Relaxed surfaces of MnPt4 (Cmmm)

Miller indices refer to the conventional cell with roughly a = 3.9 Å, b = 19.7 Å, c = 3.9 Å. A slab's termination, or an adsorbate's site, needn't be the most stable one. Unless it was free, the lattice is the bulk crystal's, which may come from another functional.

A (151) slab (8 Mn and 32 Pt atoms, net moment 37 μB), relaxed in RPBE:
40
Lattice="5.6003 0 0 1.3863 12.1605 0 0 0 21.223" pbc="T T F"
Mn 5.586 4.852 7.131
Pt 1.405 2.398 7.173
Pt 4.171 2.403 7.179
Pt 2.765 4.791 7.153
Pt 1.37 7.235 7.184
Pt 2.759 9.722 7.212
Pt 5.601 9.7 7.218
Mn 4.177 12.113 7.155
Pt 6.97 12.109 7.202
Pt 4.17 7.293 7.255
Mn 2.796 3.233 9.401
Pt 5.604 3.204 9.444
Pt 4.193 5.6 9.413
Mn 1.38 10.53 9.444
Pt 1.402 0.801 9.477
Pt 4.197 0.797 9.475
Pt 1.388 5.654 9.458
Pt 4.174 10.549 9.483
Pt 2.781 8.122 9.561
Pt 5.584 8.146 9.551
Pt 2.813 1.611 11.74
Pt 1.403 4.014 11.672
Pt 4.205 4.039 11.662
Pt 2.79 11.363 11.748
Pt 5.585 11.36 11.746
Mn 5.607 1.63 11.779
Pt 5.599 6.507 11.765
Pt 2.794 6.561 11.81
Mn 4.19 8.928 11.822
Pt 1.382 8.956 11.779
Pt 0.016 0.051 14.021
Pt 4.228 2.438 14.011
Pt 1.386 2.46 14.005
Pt 2.817 4.867 13.967
Pt 5.617 4.926 14.039
Pt 2.816 9.757 14.044
Pt 5.582 9.763 14.05
Mn 2.81 0.048 14.068
Mn 1.401 7.309 14.092
Pt 4.221 7.37 14.07

A (151) slab with H added as an adsorbate (1 H, 8 Mn and 32 Pt atoms, net moment 36.7 μB), relaxed in RPBE with the first 20 atoms held:
41
Lattice="5.6003 0 0 1.3863 12.1605 0 0 0 21.223" pbc="T T F"
Pt 1.405 2.398 5.923
Pt 4.171 2.403 5.929
Pt 2.765 4.791 5.903
Mn 5.586 4.852 5.881
Pt 1.37 7.235 5.934
Mn 4.177 12.113 5.905
Pt 4.17 7.293 6.005
Pt 2.759 9.722 5.962
Pt 5.601 9.7 5.968
Pt 6.97 12.109 5.952
Pt 1.402 0.801 8.227
Pt 4.197 0.797 8.225
Mn 2.796 3.233 8.151
Pt 5.604 3.204 8.194
Pt 4.193 5.6 8.163
Pt 1.388 5.654 8.208
Mn 1.38 10.53 8.194
Pt 4.174 10.549 8.233
Pt 2.781 8.122 8.311
Pt 5.584 8.146 8.301
Pt 1.408 4.014 10.428
Pt 4.21 4.055 10.434
Pt 2.814 1.612 10.485
Mn 5.606 1.629 10.523
Pt 5.601 6.501 10.514
Pt 1.382 8.95 10.529
Pt 2.789 11.358 10.493
Pt 5.583 11.356 10.492
Pt 2.796 6.551 10.561
Mn 4.189 8.925 10.57
Pt 1.389 2.415 12.748
Pt 0.013 0.034 12.765
Mn 2.808 0.036 12.816
Pt 4.226 2.407 12.756
Pt 2.835 4.854 12.775
Pt 5.57 4.897 12.833
Mn 1.393 7.338 12.815
Pt 4.215 7.384 12.814
Pt 2.816 9.76 12.794
Pt 5.576 9.767 12.798
H 1.393 5.229 13.782

A (151) slab with H added as an adsorbate (1 H, 8 Mn and 32 Pt atoms, net moment 36.5 μB), relaxed in RPBE with the first 20 atoms held:
41
Lattice="5.6003 0 0 1.3863 12.1605 0 0 0 21.223" pbc="T T F"
Pt 1.405 2.398 5.923
Pt 4.171 2.403 5.929
Pt 2.765 4.791 5.903
Mn 5.586 4.852 5.881
Pt 1.37 7.235 5.934
Mn 4.177 12.113 5.905
Pt 4.17 7.293 6.005
Pt 2.759 9.722 5.962
Pt 5.601 9.7 5.968
Pt 6.97 12.109 5.952
Pt 1.402 0.801 8.227
Pt 4.197 0.797 8.225
Mn 2.796 3.233 8.151
Pt 5.604 3.204 8.194
Pt 4.193 5.6 8.163
Pt 1.388 5.654 8.208
Mn 1.38 10.53 8.194
Pt 4.174 10.549 8.233
Pt 2.781 8.122 8.311
Pt 5.584 8.146 8.301
Pt 1.402 4.008 10.427
Pt 4.203 4.038 10.415
Pt 2.814 1.612 10.503
Mn 5.607 1.627 10.544
Pt 5.604 6.49 10.522
Pt 2.798 6.561 10.55
Pt 1.382 8.95 10.526
Pt 2.79 11.361 10.494
Pt 5.585 11.358 10.494
Mn 4.193 8.927 10.568
Pt 2.814 4.894 12.707
Pt 0.019 0.023 12.767
Mn 2.811 0.023 12.813
Pt 1.421 2.436 12.789
Pt 4.2 2.413 12.791
Pt 5.619 4.956 12.821
Mn 1.407 7.317 12.836
Pt 4.226 7.373 12.819
Pt 2.822 9.749 12.79
Pt 5.583 9.755 12.796
H 5.611 3.249 13.693

A (151) slab with H added as an adsorbate (1 H, 8 Mn and 32 Pt atoms, net moment 36.8 μB), relaxed in RPBE with the first 20 atoms held:
41
Lattice="5.6003 0 0 1.3863 12.1605 0 0 0 21.223" pbc="T T F"
Pt 1.405 2.398 5.923
Pt 4.171 2.403 5.929
Pt 2.765 4.791 5.903
Mn 5.586 4.852 5.881
Pt 1.37 7.235 5.934
Mn 4.177 12.113 5.905
Pt 4.17 7.293 6.005
Pt 2.759 9.722 5.962
Pt 5.601 9.7 5.968
Pt 6.97 12.109 5.952
Pt 1.402 0.801 8.227
Pt 4.197 0.797 8.225
Mn 2.796 3.233 8.151
Pt 5.604 3.204 8.194
Pt 4.193 5.6 8.163
Pt 1.388 5.654 8.208
Mn 1.38 10.53 8.194
Pt 4.174 10.549 8.233
Pt 2.781 8.122 8.311
Pt 5.584 8.146 8.301
Pt 1.398 4.021 10.419
Pt 4.201 4.044 10.406
Pt 2.812 1.613 10.486
Mn 5.608 1.63 10.521
Pt 5.588 6.515 10.525
Pt 1.387 8.961 10.532
Pt 2.796 11.357 10.505
Pt 5.588 11.361 10.492
Pt 2.794 6.565 10.563
Mn 4.189 8.924 10.589
Pt 2.815 4.855 12.711
Pt 0.033 0.062 12.76
Mn 2.822 0.063 12.816
Pt 4.234 2.438 12.756
Pt 1.39 2.469 12.751
Pt 5.616 4.927 12.789
Mn 1.389 7.306 12.823
Pt 2.827 9.792 12.847
Pt 5.598 9.79 12.789
Pt 4.237 7.351 12.886
H 3.351 8.454 13.92
